Relaxed structures from a DFT study of one added water molecule (whole or as two hydroxyls) in amorphous Ga-Zn oxide (Ga:Zn = 2:1)

They can include metastable forms and reference structures, such as a clean host or a free molecule. Learned potentials proposed many of the starting structures, and made any amorphous part.

A periodic cell (Ga48H2O97Zn24), relaxed in r2SCAN:
171
Lattice="12.8389 0 0 0 12.8389 0 0 0 12.8389" pbc="T T T"
O 1.455 4.027 0.08
Zn 9.228 7.878 0.101
O 11.205 10.753 0.198
Ga 12.454 4.042 0.306
Zn 4.441 8.204 0.292
O 11.834 2.257 0.417
O 0.685 12.557 0.398
O 5.233 12.395 0.539
O 4.745 6.296 0.607
O 5.829 9.595 0.62
Ga 10.066 1.45 0.889
O 6.868 4.571 0.876
Zn 3.459 11.386 0.922
O 9.221 12.554 0.92
Zn 2.714 2.798 0.989
O 7.668 7.691 1.322
O 3.199 9.321 1.311
Ga 12.804 1.013 1.446
Ga 7.158 2.754 1.367
O 10.732 8.069 1.424
Ga 11.923 6.687 1.502
O 8.96 2.698 1.714
Ga 1.435 8.866 1.688
O 11.668 4.867 1.806
Ga 11.271 9.815 1.772
Ga 7.351 6.002 2.005
Ga 6.927 9.238 2.07
O 1.361 1.929 2.177
O 3.92 3.75 2.213
Ga 4.39 5.548 2.224
O 0.762 7.157 2.204
O 11.227 0.79 2.398
O 0.181 10.112 2.353
O 7.317 11.047 2.387
Zn 5.855 12.563 2.495
Zn 10.084 4.048 2.647
Ga 8.966 11.83 2.619
O 6.11 1.876 2.662
O 8.967 5.646 2.795
O 3.993 11.695 2.896
O 10.143 10.502 3.027
Zn 3.982 9.652 3.134
O 5.968 5.839 3.185
O 3.32 6.48 3.354
Ga 1.565 6.078 3.504
O 5.698 8.921 3.474
Ga 4.807 2.815 3.594
O 8.899 0.385 3.846
Ga 1.732 2.494 3.849
O 2.213 9.27 3.791
O 1.282 4.328 4.002
Ga 10.573 1.282 4.066
O 3.403 1.625 4.131
Ga 0.843 10.52 4.075
Ga 9.211 6.775 4.218
O 8.363 8.424 4.164
O 10.267 3.059 4.299
O 10.896 7.476 4.383
O 1.452 12.236 4.391
Ga 3.272 12.588 4.359
O 6.194 12.633 4.527
Zn 10.296 9.513 4.733
H 6.448 11.718 4.767
Zn 5 5.964 4.866
O 4.859 3.979 5.013
Ga 6.768 8.746 4.967
Ga 7.623 0.836 5.128
O 0.937 6.742 5.117
O 12.267 10.056 5.097
O 0.638 2.27 5.302
O 11.323 0.333 5.386
Zn 2.362 8.095 5.363
Zn 8.918 3.658 5.55
O 7.291 2.549 5.575
O 8.764 5.649 5.634
Ga 12.034 6.829 5.628
Zn 0.309 0.393 5.779
Ga 0.506 4.066 5.752
O 6.349 7.249 6.034
O 6.694 10.293 5.981
O 3.724 6.877 6.09
O 3.856 12.087 6.097
O 11.787 5.047 6.172
O 1.669 9.386 6.544
O 9.974 10.288 6.455
Zn 5.705 3.324 6.585
Zn 10.33 12.142 6.605
O 8.396 12.832 6.614
Ga 12.705 9.607 6.802
Ga 5.28 11.098 6.905
Ga 7.867 6.552 6.963
O 1.765 4.335 7.051
O 11.879 7.925 7.125
Ga 3.062 5.631 7.249
Zn 4.987 7.9 7.302
O 8.748 8.101 7.327
Zn 8.272 10.102 7.253
O 1.181 0.101 7.424
O 9.548 3.429 7.433
H 8.092 0.331 7.472
Ga 2.995 0.029 7.587
O 4.467 9.659 7.646
Ga 10.854 4.647 7.819
O 4.324 4.427 7.862
O 3.744 1.628 7.96
Zn 2.537 9.731 8.124
O 5.834 12.339 8.145
Ga 10.368 7.898 8.18
O 6.476 2.989 8.387
Zn 2.804 3.185 8.43
O 7.471 5.551 8.412
O 12.809 10.494 8.358
O 11.042 12.37 8.406
O 2.199 6.568 8.59
Ga 8.295 2.97 8.705
O 12.374 4.189 8.705
Zn 5.456 1.386 8.797
O 10.158 6.128 8.784
O 4.892 6.943 8.988
O 2.747 11.617 9.034
Zn 5.737 4.873 9.092
O 7.757 10.549 9.096
Ga 0.809 12.167 9.122
Ga 0.797 5.479 9.176
O 8.401 1.192 9.357
O 10.364 9.199 9.513
Ga 11.339 10.823 9.525
Ga 10.117 0.517 9.63
Zn 0.132 2.538 9.684
O 11.107 2.032 9.847
Ga 6.503 11.764 9.801
O 1.78 3.986 9.942
Ga 8.515 5.904 10.029
O 12.627 6.775 10.045
Ga 3.3 7.401 10.021
O 7.781 7.802 10.036
O 2.554 9.101 9.957
O 1.127 0.954 10.06
O 8.845 4 10.186
Ga 8.637 9.426 10.253
Ga 6.064 7.418 10.387
O 5.71 0.663 10.558
Ga 3.429 10.621 10.564
O 12.814 11.305 10.642
O 10.096 11.808 10.676
O 5.264 10.738 10.782
O 6.531 5.63 10.885
Ga 10.203 3.071 11.056
Ga 11.33 6.105 11.168
Zn 7.676 1.111 11.345
O 2.38 6.472 11.347
O 4.658 8.074 11.259
O 11.474 4.275 11.548
Ga 2.537 4.644 11.543
O 9.588 6.525 11.52
O 4.26 4.054 11.624
Zn 0.822 7.657 11.599
O 7.547 11.9 11.583
Zn 1.875 0.435 11.745
O 9.423 1.717 11.986
O 2.685 11.44 12.003
O 8.807 9.608 12.083
Ga 5.005 1.104 12.249
Ga 9.487 11.355 12.337
Ga 5.604 5 12.375
Ga 0.153 10.948 12.428
Ga 6.146 11.046 12.444
O 3.28 1.479 12.575
O 6.517 2.08 12.635
O 12.449 6.428 12.616
O 0.754 9.19 12.761

A periodic cell (Ga48H2O97Zn24), relaxed in HSE06:
171
Lattice="12.8389 0 0 0 12.8389 0 0 0 12.8389" pbc="T T T"
O 1.438 4.022 0.074
Zn 9.23 7.879 0.104
O 11.21 10.741 0.201
Ga 12.444 4.031 0.312
Zn 4.449 8.207 0.289
O 11.825 2.253 0.421
O 0.668 12.555 0.389
O 5.23 12.386 0.538
O 4.747 6.3 0.616
O 5.838 9.594 0.613
Ga 10.06 1.45 0.889
O 6.855 4.571 0.882
Zn 3.46 11.386 0.918
O 9.238 12.545 0.914
Zn 2.712 2.798 0.975
O 7.673 7.693 1.335
O 3.196 9.325 1.314
Ga 12.798 1.011 1.44
Ga 7.15 2.755 1.367
O 10.744 8.066 1.423
Ga 11.933 6.687 1.496
O 8.952 2.696 1.707
Ga 1.435 8.867 1.68
O 11.662 4.873 1.797
Ga 11.278 9.81 1.774
Ga 7.343 6.004 2.006
Ga 6.925 9.242 2.066
O 1.352 1.928 2.171
O 3.915 3.75 2.213
Ga 4.388 5.544 2.224
O 0.769 7.157 2.197
O 11.228 0.797 2.394
O 0.186 10.099 2.359
O 7.33 11.046 2.375
Zn 5.857 12.554 2.503
Zn 10.072 4.052 2.642
Ga 8.976 11.826 2.613
O 6.105 1.881 2.663
O 8.951 5.647 2.805
O 3.994 11.705 2.907
O 10.148 10.499 3.021
Zn 3.981 9.665 3.134
O 5.959 5.849 3.179
O 3.315 6.459 3.356
Ga 1.561 6.076 3.499
O 5.704 8.938 3.473
Ga 4.798 2.813 3.586
O 8.908 0.379 3.839
Ga 1.725 2.5 3.836
O 2.222 9.273 3.805
O 1.274 4.329 3.993
Ga 10.576 1.282 4.062
O 3.392 1.628 4.122
Ga 0.847 10.511 4.078
Ga 9.205 6.778 4.221
O 8.362 8.421 4.177
O 10.264 3.055 4.289
O 10.889 7.469 4.395
O 1.456 12.224 4.397
Ga 3.267 12.595 4.363
O 6.217 12.626 4.533
Zn 10.303 9.516 4.735
H 6.47 11.718 4.782
Zn 4.989 5.956 4.861
O 4.877 3.969 5.004
Ga 6.768 8.754 4.964
Ga 7.638 0.836 5.121
O 0.925 6.738 5.103
O 12.279 10.055 5.105
O 0.646 2.28 5.293
O 11.325 0.347 5.388
Zn 2.35 8.083 5.368
O 7.312 2.544 5.571
Zn 8.933 3.663 5.555
O 8.76 5.658 5.638
Ga 12.031 6.827 5.63
Ga 0.516 4.07 5.747
Zn 0.315 0.405 5.773
O 6.351 7.262 6.031
O 6.69 10.301 5.975
O 3.721 6.867 6.095
O 3.862 12.109 6.101
O 11.8 5.047 6.177
O 9.968 10.301 6.449
O 8.401 0.003 6.612
Zn 5.728 3.314 6.571
O 1.659 9.354 6.567
Zn 10.335 12.152 6.61
Ga 12.707 9.6 6.808
Ga 5.283 11.109 6.899
O 1.78 4.332 7.036
Ga 7.867 6.565 6.957
O 11.868 7.927 7.119
Ga 3.068 5.63 7.259
Zn 4.984 7.899 7.298
O 8.743 8.107 7.341
Zn 8.27 10.107 7.251
O 1.186 0.103 7.422
O 9.555 3.442 7.442
H 8.098 0.341 7.464
Ga 2.994 0.035 7.593
O 4.468 9.665 7.612
Ga 10.865 4.652 7.822
O 4.332 4.429 7.861
O 3.746 1.619 7.992
Zn 2.556 9.741 8.118
Ga 10.365 7.905 8.177
O 5.839 12.331 8.153
O 12.791 10.515 8.344
O 6.49 2.987 8.379
Zn 2.813 3.193 8.421
O 7.473 5.574 8.412
O 11.03 12.38 8.417
O 2.201 6.555 8.597
Ga 8.306 2.972 8.708
O 12.383 4.195 8.704
Zn 5.468 1.381 8.805
O 10.158 6.134 8.77
O 4.886 6.949 8.985
O 2.742 11.616 9.03
Zn 5.754 4.867 9.079
O 7.75 10.537 9.104
Ga 0.804 12.164 9.114
Ga 0.801 5.477 9.19
O 8.409 1.204 9.364
O 10.358 9.209 9.505
Ga 11.33 10.832 9.522
Ga 10.118 0.526 9.642
Zn 0.123 2.534 9.687
Ga 6.499 11.752 9.805
O 11.097 2.044 9.858
O 1.782 3.985 9.944
Ga 8.529 5.914 10.014
Ga 3.303 7.402 10.022
O 2.569 9.1 9.95
O 1.109 0.942 10.057
O 12.623 6.764 10.05
O 7.775 7.793 10.057
O 8.845 4.012 10.182
Ga 8.634 9.416 10.252
Ga 6.06 7.396 10.383
O 5.713 0.656 10.566
Ga 3.42 10.626 10.562
O 12.812 11.29 10.633
O 10.103 11.82 10.685
O 5.251 10.742 10.784
O 6.503 5.612 10.883
Ga 10.19 3.079 11.061
Ga 11.332 6.101 11.178
O 2.378 6.47 11.338
O 4.663 8.062 11.257
Zn 7.675 1.099 11.353
Ga 2.525 4.645 11.546
O 9.594 6.53 11.51
O 11.458 4.278 11.565
Zn 0.82 7.656 11.597
O 7.542 11.887 11.58
Zn 1.872 0.429 11.74
O 4.232 4.045 11.685
O 9.417 1.727 11.991
O 2.68 11.436 12
O 8.822 9.607 12.074
Ga 5.005 1.095 12.252
Ga 9.5 11.346 12.336
Ga 5.59 5.003 12.382
Ga 0.146 10.946 12.419
Ga 6.14 11.046 12.44
O 3.283 1.462 12.578
O 6.513 2.065 12.646
O 12.449 6.436 12.614
O 0.758 9.195 12.76

A periodic cell (Ga48H2O97Zn24), relaxed in r2SCAN:
171
Lattice="12.8389 0 0 0 12.8389 0 0 0 12.8389" pbc="T T T"
O 1.472 4.013 0.062
Zn 9.286 7.837 0.077
O 11.218 10.753 0.213
Ga 12.476 3.978 0.298
Zn 4.457 8.199 0.251
O 11.861 2.2 0.406
O 0.718 12.523 0.422
O 5.214 12.252 0.536
O 4.735 6.296 0.566
O 5.879 9.513 0.667
O 6.929 4.602 0.754
Ga 10.088 1.414 0.894
Zn 3.345 11.331 0.898
O 9.216 12.522 0.92
Zn 2.708 2.786 0.996
O 7.687 7.588 1.204
Ga 7.254 2.856 1.324
O 3.172 9.245 1.263
O 10.752 8.064 1.446
Ga 12.805 0.966 1.468
Ga 11.935 6.667 1.454
O 9.037 2.721 1.69
Ga 1.413 8.841 1.694
O 11.705 4.846 1.781
Ga 11.302 9.818 1.786
Ga 7.394 5.951 1.966
Ga 7.007 9.053 2.124
O 1.329 1.943 2.175
O 3.932 3.797 2.165
Ga 4.386 5.601 2.194
O 0.751 7.127 2.191
O 11.206 0.774 2.415
O 0.21 10.139 2.363
O 7.396 10.871 2.386
Zn 5.769 11.944 2.48
Ga 8.962 11.792 2.617
Zn 10.143 4.046 2.661
O 9.014 5.636 2.77
O 3.829 11.527 2.823
O 6.403 2.432 2.932
O 5.984 5.835 3.131
Zn 3.934 9.516 3.097
O 10.197 10.528 3.057
O 3.314 6.492 3.345
Ga 1.561 6.058 3.49
O 5.659 8.888 3.478
Ga 4.751 2.988 3.621
O 8.731 0.419 3.753
O 2.171 9.199 3.765
Ga 1.695 2.458 3.862
O 8.217 8.365 3.924
O 1.295 4.313 4.009
O 5.684 0.075 4.147
Ga 10.464 1.253 4.065
O 3.416 1.734 4.098
Ga 0.968 10.607 4.061
Ga 7.103 1.228 4.239
Ga 9.187 6.802 4.178
O 10.203 3.033 4.303
Ga 3.595 12.675 4.32
O 1.642 12.293 4.418
O 10.836 7.56 4.46
Zn 10.467 9.604 4.762
Zn 5.099 6.027 4.861
Ga 6.769 8.802 4.948
O 4.914 4.062 5.093
O 0.919 6.728 5.097
O 12.386 10.171 5.127
O 0.613 2.268 5.324
Zn 2.37 8.053 5.343
O 11.289 0.32 5.353
Zn 8.879 3.638 5.563
O 8.725 5.633 5.571
Ga 12.025 6.836 5.626
Zn 0.319 0.349 5.711
O 7.344 2.35 5.68
Ga 0.52 4.071 5.761
O 6.394 7.286 6.025
O 6.795 10.284 6.015
O 3.766 6.883 6.082
O 3.947 12.11 6.125
O 11.78 5.048 6.158
O 9.954 10.351 6.426
H 8.106 1.107 6.466
O 1.764 9.363 6.55
Zn 5.726 3.283 6.622
Zn 10.299 12.192 6.63
O 8.413 0.214 6.794
Ga 12.816 9.618 6.808
Ga 7.897 6.54 6.94
Ga 5.397 11.153 6.867
O 1.781 4.354 7.059
O 11.945 7.952 7.114
Ga 3.12 5.624 7.238
Zn 5.015 7.949 7.278
O 8.86 8.05 7.266
Zn 8.314 9.987 7.277
O 1.177 0.099 7.402
O 9.528 3.404 7.436
H 7.706 12.774 7.413
Ga 2.99 0.035 7.539
O 4.587 9.724 7.665
Ga 10.861 4.603 7.803
O 4.34 4.403 7.887
O 3.779 1.61 7.962
Zn 2.666 9.758 8.093
O 6.053 12.37 8.124
Ga 10.451 7.86 8.188
O 6.495 2.966 8.41
Zn 2.832 3.167 8.445
O 7.499 5.541 8.384
O 0.008 10.505 8.361
O 11.036 12.363 8.416
O 2.237 6.55 8.574
Ga 8.309 2.926 8.747
O 12.391 4.143 8.667
Zn 5.473 1.357 8.842
O 10.196 6.094 8.769
O 4.918 6.954 8.942
O 2.786 11.631 9.012
Zn 5.766 4.866 9.082
Ga 0.829 5.442 9.114
O 7.821 10.519 9.103
Ga 0.846 12.159 9.115
O 8.393 1.199 9.492
O 10.419 9.175 9.502
Ga 11.365 10.821 9.517
Ga 10.102 0.492 9.647
Zn 0.13 2.509 9.669
Ga 6.572 11.739 9.823
O 11.104 2.007 9.85
O 1.789 3.969 9.931
O 2.59 9.098 9.922
Ga 8.538 5.891 10.007
O 12.659 6.734 9.997
Ga 3.323 7.393 9.994
O 7.822 7.789 9.983
O 1.155 0.948 10.055
O 8.866 3.995 10.194
Ga 6.097 7.428 10.33
Ga 8.698 9.395 10.255
Ga 3.458 10.617 10.536
O 5.708 0.626 10.603
O 12.825 11.318 10.642
O 10.104 11.775 10.682
O 6.544 5.636 10.84
O 5.298 10.696 10.751
Ga 10.21 3.046 11.066
Ga 11.365 6.065 11.124
O 4.694 8.059 11.224
O 2.406 6.474 11.334
Zn 7.678 1.069 11.42
O 11.501 4.241 11.545
Ga 2.549 4.644 11.523
O 9.629 6.508 11.48
O 4.272 4.05 11.595
Zn 0.843 7.651 11.57
O 7.554 11.842 11.601
Zn 1.883 0.433 11.748
O 9.43 1.708 12.015
O 2.675 11.424 11.956
O 8.849 9.567 12.079
Ga 5.011 0.994 12.312
Ga 5.597 5.035 12.325
Ga 9.499 11.322 12.343
Ga 0.16 10.933 12.421
Ga 6.159 10.931 12.435
O 3.298 1.432 12.63
O 12.453 6.446 12.572
O 6.521 1.943 12.783
O 0.732 9.172 12.757

A periodic cell (Ga48H2O97Zn24), relaxed in HSE06:
171
Lattice="12.8389 0 0 0 12.8389 0 0 0 12.8389" pbc="T T T"
O 1.462 4.007 0.057
Zn 9.285 7.84 0.082
O 11.224 10.743 0.216
Ga 12.471 3.974 0.304
Zn 4.468 8.2 0.251
O 11.855 2.202 0.415
O 0.699 12.524 0.41
O 5.214 12.249 0.535
O 4.734 6.295 0.574
O 5.888 9.516 0.665
O 6.919 4.605 0.758
Ga 10.084 1.416 0.895
Zn 3.355 11.326 0.897
O 9.23 12.514 0.914
Zn 2.707 2.781 0.987
O 7.691 7.593 1.218
Ga 7.25 2.861 1.32
O 3.17 9.245 1.265
O 10.767 8.062 1.443
Ga 12.8 0.966 1.462
Ga 11.946 6.669 1.454
O 9.031 2.723 1.68
Ga 1.415 8.841 1.69
O 11.703 4.853 1.776
Ga 11.31 9.814 1.787
Ga 7.387 5.955 1.968
Ga 7.005 9.059 2.127
O 1.326 1.934 2.173
O 3.932 3.791 2.165
Ga 4.385 5.591 2.194
O 0.76 7.127 2.187
O 11.206 0.779 2.411
O 0.215 10.127 2.371
O 7.401 10.873 2.382
Zn 5.773 11.945 2.487
Ga 8.967 11.789 2.61
Zn 10.133 4.051 2.654
O 8.998 5.636 2.779
O 3.835 11.533 2.83
O 6.405 2.436 2.927
O 10.2 10.525 3.048
O 5.977 5.841 3.126
Zn 3.931 9.526 3.096
O 3.311 6.468 3.346
Ga 1.559 6.054 3.486
O 5.662 8.903 3.477
Ga 4.752 2.979 3.614
O 8.734 0.417 3.741
O 2.178 9.198 3.779
Ga 1.694 2.463 3.852
O 8.207 8.359 3.93
O 1.286 4.312 3.999
O 5.686 0.099 4.138
Ga 10.467 1.251 4.06
O 3.41 1.734 4.089
Ga 0.973 10.597 4.065
Ga 7.112 1.235 4.226
Ga 9.18 6.804 4.18
O 10.2 3.028 4.29
Ga 3.592 12.679 4.322
O 1.647 12.279 4.424
O 10.826 7.555 4.472
Zn 10.477 9.614 4.764
Zn 5.089 6.017 4.858
Ga 6.765 8.803 4.946
O 4.927 4.05 5.082
O 0.905 6.721 5.083
O 12.397 10.167 5.135
O 0.618 2.273 5.312
O 11.289 0.33 5.352
Zn 2.355 8.04 5.35
Zn 8.898 3.64 5.567
O 8.721 5.64 5.575
Ga 12.021 6.833 5.626
Zn 0.325 0.359 5.71
O 7.358 2.347 5.669
Ga 0.528 4.071 5.755
O 6.393 7.291 6.023
O 6.786 10.282 6.013
O 3.761 6.873 6.086
O 3.957 12.127 6.129
O 11.793 5.047 6.162
O 9.941 10.371 6.414
H 8.092 1.113 6.459
Zn 5.744 3.275 6.608
O 1.752 9.33 6.574
Zn 10.291 12.21 6.634
O 8.401 0.235 6.809
Ga 12.815 9.611 6.814
Ga 7.896 6.551 6.936
Ga 5.398 11.157 6.866
O 1.801 4.342 7.037
O 11.931 7.954 7.107
Ga 3.122 5.619 7.244
Zn 5.011 7.942 7.276
O 8.852 8.056 7.278
Zn 8.31 9.994 7.273
O 1.185 0.104 7.402
O 9.537 3.418 7.445
H 7.686 12.784 7.408
Ga 2.993 0.04 7.544
O 4.584 9.724 7.638
Ga 10.874 4.61 7.806
O 4.349 4.405 7.884
O 3.784 1.599 7.993
Zn 2.679 9.765 8.089
O 6.062 12.359 8.13
Ga 10.446 7.866 8.185
O 12.827 10.53 8.344
O 6.51 2.964 8.399
Zn 2.842 3.173 8.431
O 7.501 5.562 8.387
O 11.017 12.373 8.424
O 2.237 6.535 8.58
Ga 8.32 2.932 8.749
O 12.403 4.153 8.665
Zn 5.489 1.352 8.85
O 10.197 6.101 8.755
O 4.912 6.958 8.942
O 2.781 11.628 9.008
Zn 5.78 4.86 9.072
Ga 0.833 5.443 9.138
O 7.811 10.503 9.111
Ga 0.844 12.158 9.109
O 8.406 1.218 9.503
O 10.412 9.187 9.491
Ga 11.356 10.833 9.512
Ga 10.105 0.504 9.66
Zn 0.125 2.506 9.672
Ga 6.568 11.725 9.828
O 11.1 2.021 9.861
O 1.792 3.966 9.932
O 2.604 9.095 9.918
Ga 8.551 5.9 9.997
O 12.653 6.726 10.007
Ga 3.326 7.392 9.996
O 7.817 7.78 10.004
O 1.139 0.936 10.055
O 8.868 4.008 10.191
Ga 6.093 7.408 10.327
Ga 8.696 9.385 10.253
Ga 3.449 10.62 10.535
O 5.716 0.619 10.61
O 12.824 11.3 10.632
O 10.114 11.79 10.692
O 6.525 5.623 10.839
O 5.284 10.701 10.756
Ga 10.201 3.054 11.071
Ga 11.367 6.063 11.138
O 4.699 8.047 11.224
O 2.403 6.467 11.323
Zn 7.681 1.056 11.429
Ga 2.542 4.64 11.526
O 9.635 6.515 11.472
O 4.256 4.045 11.633
O 11.487 4.245 11.562
Zn 0.843 7.648 11.573
O 7.55 11.828 11.598
Zn 1.883 0.427 11.745
O 9.429 1.716 12.02
O 2.672 11.42 11.956
O 8.866 9.568 12.07
Ga 5.014 0.99 12.313
Ga 5.587 5.038 12.329
Ga 9.514 11.314 12.342
Ga 0.156 10.931 12.411
Ga 6.153 10.934 12.433
O 3.303 1.423 12.626
O 12.457 6.446 12.575
O 6.521 1.932 12.792
O 0.737 9.177 12.758
